Relaxed crystal structures

CaZn3Se4 (I-42m), relaxed in HSE06:
{"group": "I-42m", "cell": {"a": 5.958, "c": 11.675}, "sites": [["Ca", "2a", 0, 0, 0], ["Zn", "2b", 0, 0, 0.5], ["Zn", "4d", 0, 0.5, 0.25], ["Se", "8i", 0.2259, 0.2259, 0.3644]]}

MgZn3S4 (I-42m), relaxed in HSE06:
{"group": "I-42m", "cell": {"a": 5.485, "c": 10.96}, "sites": [["Mg", "2a", 0, 0, 0], ["Zn", "2b", 0, 0, 0.5], ["Zn", "4d", 0, 0.5, 0.25], ["S", "8i", 0.2433, 0.2433, 0.3722]]}

CaZn3Te4 (I-42m), relaxed in HSE06:
{"group": "I-42m", "cell": {"a": 6.419, "c": 12.643}, "sites": [["Ca", "2a", 0, 0, 0], ["Zn", "2b", 0, 0, 0.5], ["Zn", "4d", 0, 0.5, 0.25], ["Te", "8i", 0.2257, 0.2257, 0.3646]]}
